Relaxed structures: I-42d CuInSe2(101) on P2/c ScTaO4(010)

2 cells of CuInSe2(101) on 3 of ScTaO4(010), with [1-1-1] along [10-1]; the film is strained by +1.7% and −3.6% in the plane and +1.5% along its normal. The learned potential PET-MAD placed the film on the substrate, for up to three pairs of terminations. DFT then relaxed up to 6 Å on each side of the interface, with the rest of the substrate held and the rest of the film rigid, and the same atoms of each slab alone.

The interface (20 Cu, 20 In, 96 O, 24 Sc, 40 Se and 24 Ta atoms), relaxed in r2SCAN+rVV10:
224
Lattice="4.9332 5.1068 0 -9.4768 5.1068 0 0 0 61.44" pbc="T T F"
O -3.511 2.287 6.56
O 1.292 2.287 6.56
O -5.916 5.387 6.56
O -1.112 5.387 6.56
O 3.691 5.387 6.56
O -3.381 7.393 6.56
Sc -4.713 3.837 7.17
Sc 0.09 3.837 7.17
Sc -4.583 8.944 7.17
Ta -2.379 1.281 7.647
Ta -7.052 6.388 7.647
Ta -2.249 6.388 7.647
O -1.26 2.829 8.18
O -8.166 4.843 8.184
O -3.363 4.843 8.184
O 1.441 4.843 8.184
O -5.934 7.936 8.18
O -1.13 7.936 8.18
O -3.414 2.269 9.331
O 1.389 2.269 9.331
O -6.008 5.398 9.333
O -1.204 5.398 9.333
O 3.599 5.398 9.333
O -3.284 7.376 9.331
Ta -7.108 3.832 9.792
Ta -2.304 3.832 9.792
Ta 2.499 3.832 9.792
Sc 0.033 1.276 10.551
Sc -4.641 6.382 10.551
Sc 0.163 6.382 10.551
O -1.061 3.024 10.948
O -8.354 4.637 10.949
O -3.55 4.637 10.949
O 1.253 4.637 10.949
O -5.735 8.131 10.948
O -0.931 8.131 10.948
O -3.616 2.072 12.225
O 1.187 2.072 12.225
O -5.796 5.589 12.225
O -0.993 5.589 12.225
O 3.811 5.589 12.225
O -3.486 7.178 12.225
Sc -4.706 3.83 12.581
Sc 0.097 3.83 12.581
Sc -4.576 8.937 12.581
Ta -2.369 1.277 13.405
Ta -7.043 6.384 13.405
Ta -2.239 6.384 13.405
O -1.281 2.881 13.814
O -8.131 4.779 13.814
O -3.328 4.779 13.814
O 1.476 4.779 13.814
O -5.954 7.988 13.814
O -1.151 7.988 13.814
O -3.393 2.226 15.011
O 1.411 2.226 15.011
O -6.019 5.434 15.011
O -1.216 5.434 15.011
O 3.587 5.434 15.011
O -3.263 7.333 15.011
Ta -7.108 3.83 15.42
Ta -2.304 3.83 15.42
Ta 2.499 3.83 15.42
Sc 0.032 1.277 16.244
Sc -4.641 6.384 16.244
Sc 0.162 6.384 16.244
O -1.058 3.035 16.6
O -8.354 4.625 16.6
O -3.551 4.625 16.6
O 1.252 4.625 16.6
O -5.731 8.142 16.6
O -0.928 8.142 16.6
O -3.616 2.072 17.901
O 1.187 2.072 17.901
O -5.796 5.589 17.901
O -0.993 5.589 17.901
O 3.811 5.589 17.901
O -3.486 7.178 17.901
Sc -4.706 3.83 18.256
Sc 0.097 3.83 18.256
Sc -4.576 8.937 18.256
Ta -2.369 1.277 19.081
Ta -7.043 6.384 19.081
Ta -2.239 6.384 19.081
O -1.281 2.881 19.489
O -8.131 4.779 19.489
O -3.328 4.779 19.489
O 1.476 4.779 19.489
O -5.954 7.988 19.489
O -1.151 7.988 19.489
O -3.393 2.226 20.686
O 1.411 2.226 20.686
O -6.019 5.434 20.686
O -1.216 5.434 20.686
O 3.587 5.434 20.686
O -3.263 7.333 20.686
Ta -7.108 3.83 21.095
Ta -2.304 3.83 21.095
Ta 2.499 3.83 21.095
Sc 0.032 1.277 21.92
Sc -4.641 6.384 21.92
Sc 0.162 6.384 21.92
O -1.058 3.035 22.275
O -8.354 4.625 22.275
O -3.551 4.625 22.275
O 1.252 4.625 22.275
O -5.731 8.142 22.275
O -0.928 8.142 22.275
O -3.618 2.068 23.552
O 1.207 2.086 23.586
O -5.775 5.6 23.576
O -0.997 5.581 23.583
O 3.819 5.583 23.562
O -3.49 7.187 23.569
Sc -4.712 3.821 23.924
Sc 0.086 3.821 23.936
Sc -4.557 8.949 23.947
Ta -2.259 6.376 24.74
Ta 2.554 6.371 24.723
Ta -7.01 6.402 24.75
O -1.307 2.861 25.147
O -8.067 4.8 25.105
O -3.35 4.782 25.139
O 1.478 4.766 25.141
O -1.156 7.966 25.13
O -5.901 7.987 25.227
O -3.452 2.187 26.331
O 3.615 5.409 26.334
O 1.407 2.265 26.376
O -1.258 5.414 26.39
O -5.97 5.497 26.411
O -3.28 7.337 26.372
Ta -2.37 3.794 26.797
Ta -7.052 3.859 26.791
Ta 2.482 3.855 26.808
Sc 0.012 1.294 27.453
Sc 0.087 6.386 27.463
Sc -4.609 6.489 27.551
O -8.31 4.711 27.803
O -1.197 2.932 27.899
O 1.354 4.823 27.882
O -0.898 8.091 27.886
O -3.634 4.593 27.961
O -5.926 8.109 28.201
Se -2.604 6.623 29.636
Se -0.012 0.896 30.065
In 3.218 4.061 30.228
In -3.848 4.543 30.349
Se -6.304 5.153 30.733
Se 0.834 4.978 30.845
In -0.394 2.849 31.656
In -2.622 8.176 31.667
Se -2.858 3.224 32.355
Se -5.107 8.319 32.444
Cu -6.242 6.232 32.868
Cu 0.931 6.235 32.858
Se -1.355 6.754 33.487
Se 0.95 1.616 33.554
Cu -2.666 4.836 34.16
Cu 4.516 4.848 34.192
Se -4.964 5.36 34.702
Se 2.22 5.39 34.696
In 0.886 3.298 35.5
In -1.385 8.405 35.5
Se -1.551 3.994 36.148
Se -3.823 9.101 36.148
In -2.745 1.781 36.82
In -5.017 6.888 36.82
Se 2.014 2.264 37.614
Se -0.258 7.371 37.614
Cu -8.661 5.349 38.14
Cu -1.456 5.349 38.14
Se -3.758 5.697 38.772
Se 3.447 5.697 38.772
Cu -5.103 3.819 39.45
Cu 2.102 3.819 39.45
Se -7.398 4.368 39.941
Se -0.193 4.368 39.941
In -1.528 2.283 40.754
In -3.8 7.389 40.754
Se -3.965 2.978 41.402
Se -6.236 8.085 41.402
In -7.431 5.873 42.074
In -0.226 5.873 42.074
Se -0.4 1.248 42.868
Se -2.672 6.355 42.868
Cu -3.87 4.334 43.394
Cu 3.335 4.334 43.394
Se -6.172 4.681 44.026
Se 1.033 4.681 44.026
Cu -0.312 2.803 44.705
Cu -2.583 7.91 44.705
Se -2.607 3.352 45.195
Se -4.879 8.459 45.195
In -6.213 6.374 46.009
In 0.992 6.374 46.009
Se 0.826 1.963 46.656
Se -1.445 7.07 46.656
In -2.64 4.857 47.328
In 4.565 4.857 47.328
Se -5.085 5.34 48.122
Se 2.119 5.34 48.122
Cu 0.921 3.318 48.648
Cu -1.351 8.425 48.648
Se -1.38 3.666 49.28
Se -3.652 8.773 49.28
Cu -2.726 1.787 49.959
Cu -4.997 6.894 49.959
Se 2.2 2.356 50.454
Se -0.072 7.463 50.454
In -8.558 5.36 51.263
In -1.353 5.36 51.263
Se -1.564 0.879 51.842
Se -3.836 5.985 51.842
In -4.964 3.756 52.688
In 2.241 3.756 52.688
Se -7.505 4.175 53.34
Se -0.3 4.175 53.34
Cu -2.126 2.382 53.527
Cu -4.398 7.489 53.527
Cu -6.782 6.182 54.135
Cu 0.423 6.182 54.135
Se -3.837 3.079 54.907
Se -6.109 8.186 54.907

The strained slab of I-42d CuInSe2(101) alone (20 Cu, 20 In and 40 Se atoms), relaxed in r2SCAN+rVV10:
80
Lattice="4.9332 5.1068 0 -9.4768 5.1068 0 0 0 38.4" pbc="T T F"
Se -0.289 1.218 6.514
Se -2.561 6.325 6.514
Se -6.433 5.072 7.681
Se 0.772 5.072 7.681
In -3.929 4.74 7.878
In 3.276 4.741 7.878
In -0.257 2.847 8.484
In -2.529 7.954 8.484
Se -2.711 3.158 9.466
Se -4.983 8.265 9.466
Cu -6.231 6.189 9.789
Cu 0.974 6.189 9.789
Se 0.967 1.632 10.485
Se -1.305 6.739 10.485
Cu -2.65 4.866 11.169
Cu 4.555 4.866 11.169
Se -4.957 5.366 11.677
Se 2.248 5.366 11.677
In 0.915 3.291 12.479
In -1.357 8.398 12.479
Se -1.522 3.987 13.127
Se -3.794 9.094 13.127
In -2.717 1.774 13.798
In -4.988 6.881 13.798
Se 2.043 2.257 14.592
Se -0.229 7.364 14.592
Cu -8.632 5.342 15.118
Cu -1.427 5.342 15.118
Se -3.729 5.69 15.75
Se 3.476 5.69 15.75
Cu -5.074 3.812 16.429
Cu 2.131 3.812 16.429
Se -7.37 4.361 16.919
Se -0.165 4.361 16.919
In -1.499 2.276 17.733
In -3.771 7.382 17.733
Se -3.936 2.971 18.381
Se -6.208 8.078 18.381
In -7.402 5.866 19.052
In -0.197 5.866 19.052
Se -0.371 1.241 19.846
Se -2.643 6.348 19.846
Cu -3.841 4.327 20.373
Cu 3.364 4.327 20.373
Se -6.143 4.674 21.004
Se 1.062 4.674 21.004
Cu -0.283 2.796 21.683
Cu -2.555 7.903 21.683
Se -2.579 3.345 22.173
Se -4.85 8.452 22.173
In -6.185 6.367 22.987
In 1.02 6.367 22.987
Se 0.855 1.956 23.635
Se -1.417 7.063 23.635
In -2.611 4.85 24.307
In 4.594 4.85 24.307
Se -5.057 5.333 25.101
Se 2.148 5.332 25.101
Cu 0.95 3.311 25.627
Cu -1.322 8.418 25.627
Se -1.352 3.659 26.258
Se -3.624 8.766 26.258
Cu -2.697 1.78 26.937
Cu -4.969 6.887 26.937
Se 2.229 2.349 27.433
Se -0.043 7.456 27.433
In -8.529 5.353 28.242
In -1.324 5.353 28.242
Se -1.536 0.872 28.821
Se -3.807 5.978 28.821
In -4.936 3.749 29.667
In 2.269 3.749 29.667
Se -7.476 4.168 30.319
Se -0.271 4.168 30.319
Cu -2.098 2.375 30.506
Cu -4.369 7.482 30.506
Cu -6.754 6.175 31.114
Cu 0.451 6.175 31.114
Se -3.808 3.072 31.886
Se -6.08 8.179 31.886

The interface (20 Cu, 20 In, 96 O, 24 Sc, 40 Se and 24 Ta atoms), relaxed in r2SCAN+rVV10:
224
Lattice="4.9332 5.1068 0 -9.4768 5.1068 0 0 0 64" pbc="T T F"
O -3.511 2.287 7.772
O 1.292 2.287 7.772
O -5.916 5.387 7.773
O -1.112 5.387 7.773
O 3.691 5.387 7.773
O -3.381 7.393 7.772
Sc -4.713 3.837 8.382
Sc 0.09 3.837 8.382
Sc -4.583 8.944 8.382
Ta -2.379 1.281 8.86
Ta -7.052 6.388 8.86
Ta -2.249 6.388 8.86
O -1.26 2.829 9.393
O -8.166 4.843 9.397
O -3.363 4.843 9.397
O 1.441 4.843 9.397
O -5.934 7.936 9.393
O -1.13 7.936 9.393
O -3.414 2.269 10.544
O 1.389 2.269 10.544
O -6.008 5.398 10.546
O -1.204 5.398 10.546
O 3.599 5.398 10.546
O -3.284 7.376 10.544
Ta -7.108 3.832 11.005
Ta -2.304 3.832 11.005
Ta 2.499 3.832 11.005
Sc 0.033 1.276 11.764
Sc -4.641 6.382 11.764
Sc 0.163 6.382 11.764
O -1.061 3.024 12.161
O -8.354 4.637 12.162
O -3.55 4.637 12.162
O 1.253 4.637 12.162
O -5.735 8.131 12.161
O -0.931 8.131 12.161
O -3.616 2.072 13.438
O 1.187 2.072 13.438
O -5.796 5.589 13.438
O -0.993 5.589 13.438
O 3.811 5.589 13.438
O -3.486 7.178 13.438
Sc -4.706 3.83 13.794
Sc 0.097 3.83 13.794
Sc -4.576 8.937 13.794
Ta -2.369 1.277 14.618
Ta -7.043 6.384 14.618
Ta -2.239 6.384 14.618
O -1.281 2.881 15.027
O -8.131 4.779 15.027
O -3.328 4.779 15.027
O 1.476 4.779 15.027
O -5.954 7.988 15.027
O -1.151 7.988 15.027
O -3.393 2.226 16.224
O 1.411 2.226 16.224
O -6.019 5.434 16.224
O -1.216 5.434 16.224
O 3.587 5.434 16.224
O -3.263 7.333 16.224
Ta -7.108 3.83 16.633
Ta -2.304 3.83 16.633
Ta 2.499 3.83 16.633
Sc 0.032 1.277 17.457
Sc -4.641 6.384 17.457
Sc 0.162 6.384 17.457
O -1.058 3.035 17.813
O -8.354 4.625 17.813
O -3.551 4.625 17.813
O 1.252 4.625 17.813
O -5.731 8.142 17.813
O -0.928 8.142 17.813
O -3.616 2.072 19.114
O 1.187 2.072 19.114
O -5.796 5.589 19.114
O -0.993 5.589 19.114
O 3.811 5.589 19.114
O -3.486 7.178 19.114
Sc -4.706 3.83 19.469
Sc 0.097 3.83 19.469
Sc -4.576 8.937 19.469
Ta -2.369 1.277 20.294
Ta -7.043 6.384 20.294
Ta -2.239 6.384 20.294
O -1.281 2.881 20.702
O -8.131 4.779 20.702
O -3.328 4.779 20.702
O 1.476 4.779 20.702
O -5.954 7.988 20.702
O -1.151 7.988 20.702
O -3.393 2.226 21.899
O 1.411 2.226 21.899
O -6.019 5.434 21.899
O -1.216 5.434 21.899
O 3.587 5.434 21.899
O -3.263 7.333 21.899
Ta -7.108 3.83 22.308
Ta -2.304 3.83 22.308
Ta 2.499 3.83 22.308
Sc 0.032 1.277 23.133
Sc -4.641 6.384 23.133
Sc 0.162 6.384 23.133
O -1.058 3.035 23.488
O -8.354 4.625 23.488
O -3.551 4.625 23.488
O 1.252 4.625 23.488
O -5.731 8.142 23.488
O -0.928 8.142 23.488
O -3.607 2.072 24.781
O 1.186 2.077 24.798
O -5.797 5.6 24.79
O -0.981 5.594 24.775
O 3.818 5.571 24.781
O -3.487 7.196 24.771
Sc -4.712 3.835 25.124
Sc 0.099 3.82 25.156
Sc -4.576 8.938 25.172
Ta -2.238 6.394 25.925
Ta 2.556 6.351 25.942
Ta -7.039 6.391 25.974
O -3.292 4.775 26.276
O -1.267 2.834 26.384
O -8.114 4.789 26.366
O 1.471 4.78 26.376
O -5.957 7.986 26.408
O -1.131 7.977 26.368
O -1.228 5.43 27.545
O -3.398 2.192 27.554
O 1.368 2.251 27.614
O -5.979 5.439 27.575
O 3.614 5.406 27.602
O -3.281 7.356 27.571
Ta -7.048 3.825 28.02
Ta -2.354 3.831 27.951
Ta 2.49 3.821 28.092
Sc 0.136 6.371 28.62
Sc -0.032 1.315 28.713
Sc -4.628 6.431 28.711
O -3.681 4.624 28.924
O -8.201 4.814 29.137
O -0.991 7.986 29.142
O -1.159 3.06 29.225
O 1.315 4.796 29.156
O -5.873 7.973 29.236
Cu -1.217 4.341 30.74
Cu -8.079 5.001 31.138
Se -2.811 6.064 31.075
Se -0.81 0.621 31.29
Cu -3.819 4.332 32.234
Se 0.629 4.357 32.344
Cu 2.936 4.003 32.357
Se -6.254 4.444 32.405
In -2.731 7.463 33.206
In -0.564 2.224 33.253
Se -2.993 2.955 33.931
Se -5.189 8.094 33.956
In 0.689 5.84 34.527
In -6.442 5.909 34.554
Se 0.602 1.274 35.371
Se -1.718 6.388 35.362
Cu -2.904 4.363 35.88
Cu -5.172 9.492 35.906
Se -5.197 4.716 36.506
Se 2.008 4.716 36.506
Cu 0.663 2.838 37.185
Cu -1.609 7.944 37.185
Se -1.633 3.387 37.675
Se -3.904 8.494 37.675
In -5.239 6.408 38.489
In 1.966 6.408 38.489
Se 1.801 1.997 39.137
Se -0.471 7.104 39.137
In -8.87 4.891 39.808
In -1.665 4.891 39.808
Se -4.111 5.374 40.602
Se 3.094 5.374 40.602
Cu -5.309 3.353 41.128
Cu 1.896 3.353 41.128
Se -0.406 3.7 41.76
Se -2.678 8.807 41.76
Cu -1.751 1.822 42.439
Cu -4.023 6.929 42.439
Se -4.047 2.371 42.929
Se -6.319 7.478 42.929
In -7.653 5.393 43.743
In -0.448 5.393 43.743
Se -0.613 0.982 44.391
Se -2.885 6.089 44.391
In -4.079 3.876 45.062
In 3.126 3.876 45.062
Se -6.525 4.358 45.856
Se 0.68 4.358 45.856
Cu -0.518 2.337 46.382
Cu -2.79 7.444 46.382
Se -2.82 2.685 47.014
Se -5.092 7.792 47.014
Cu -6.437 5.913 47.693
Cu 0.768 5.913 47.693
Se 0.744 1.356 48.183
Se -1.527 6.463 48.183
In -2.862 4.377 48.997
In -5.134 9.484 48.997
Se -5.299 5.073 49.645
Se 1.906 5.073 49.645
In 0.712 2.86 50.316
In -1.56 7.967 50.316
Se -1.722 3.342 51.103
Se -3.994 8.449 51.103
Cu -5.238 6.448 51.639
Cu 1.967 6.448 51.639
Se -7.532 6.789 52.279
Se -0.327 6.789 52.279
Cu -8.727 4.784 53.039
Cu -1.523 4.784 53.039
Se -3.889 5.346 53.312
Se 3.316 5.346 53.312
In -5.349 3.368 54.303
In 1.856 3.368 54.303
In -2.013 2.219 54.869
In -4.284 7.326 54.869
Se -7.662 4.202 55.102
Se -0.457 4.202 55.102
Se -4.086 2.322 56.26
Se -6.358 7.429 56.26

The strained slab of I-42d CuInSe2(101) alone (20 Cu, 20 In and 40 Se atoms), relaxed in r2SCAN+rVV10:
80
Lattice="4.9332 5.1068 0 -9.4768 5.1068 0 0 0 38.4" pbc="T T F"
Se -0.741 0.923 6.515
Se -3.013 6.028 6.516
Cu -8.272 5.179 7.261
Cu -1.065 5.18 7.261
Cu -3.718 4.358 7.926
Cu 3.495 4.358 7.925
Se -6.306 4.353 8.075
Se 0.901 4.354 8.074
In -0.529 2.215 8.739
In -2.8 7.319 8.74
Se -2.925 2.968 9.593
Se -5.196 8.074 9.594
In -6.501 5.881 10.19
In 0.706 5.881 10.19
Se 0.553 1.313 10.97
Se -1.718 6.419 10.97
Cu -2.888 4.402 11.525
Cu -5.159 9.509 11.525
Se -5.191 4.73 12.134
Se 2.014 4.73 12.134
Cu 0.669 2.852 12.813
Cu -1.603 7.959 12.813
Se -1.626 3.401 13.303
Se -3.898 8.508 13.303
In -5.232 6.423 14.117
In 1.973 6.423 14.117
Se 1.807 2.012 14.765
Se -0.465 7.119 14.765
In -8.864 4.906 15.437
In -1.659 4.906 15.437
Se -4.105 5.388 16.23
Se 3.1 5.388 16.23
Cu -5.303 3.367 16.757
Cu 1.902 3.367 16.757
Se -0.4 3.715 17.388
Se -2.672 8.822 17.388
Cu -1.745 1.836 18.067
Cu -4.017 6.943 18.067
Se -4.04 2.386 18.558
Se -6.312 7.493 18.558
In -7.646 5.407 19.371
In -0.441 5.407 19.371
Se -0.607 0.996 20.019
Se -2.878 6.103 20.019
In -4.073 3.89 20.691
In 3.132 3.89 20.691
Se -6.519 4.373 21.485
Se 0.686 4.373 21.485
Cu -0.512 2.352 22.011
Cu -2.784 7.458 22.011
Se -2.814 2.699 22.642
Se -5.085 7.806 22.642
Cu -6.431 5.928 23.322
Cu 0.775 5.928 23.322
Se 0.751 1.37 23.812
Se -1.521 6.477 23.812
In -2.855 4.392 24.625
In -5.127 9.498 24.625
Se -5.292 5.087 25.273
Se 1.913 5.087 25.273
In 0.718 2.875 25.945
In -1.553 7.982 25.945
Se -1.716 3.357 26.732
Se -3.987 8.464 26.732
Cu -5.231 6.463 27.267
Cu 1.974 6.463 27.267
Se -7.525 6.803 27.907
Se -0.32 6.803 27.907
Cu -8.721 4.798 28.667
Cu -1.516 4.798 28.667
Se -3.883 5.361 28.941
Se 3.322 5.361 28.941
In -5.342 3.382 29.931
In 1.863 3.382 29.931
In -2.006 2.233 30.497
In -4.278 7.34 30.497
Se -7.656 4.217 30.73
Se -0.451 4.217 30.73
Se -4.079 2.336 31.888
Se -6.351 7.443 31.888
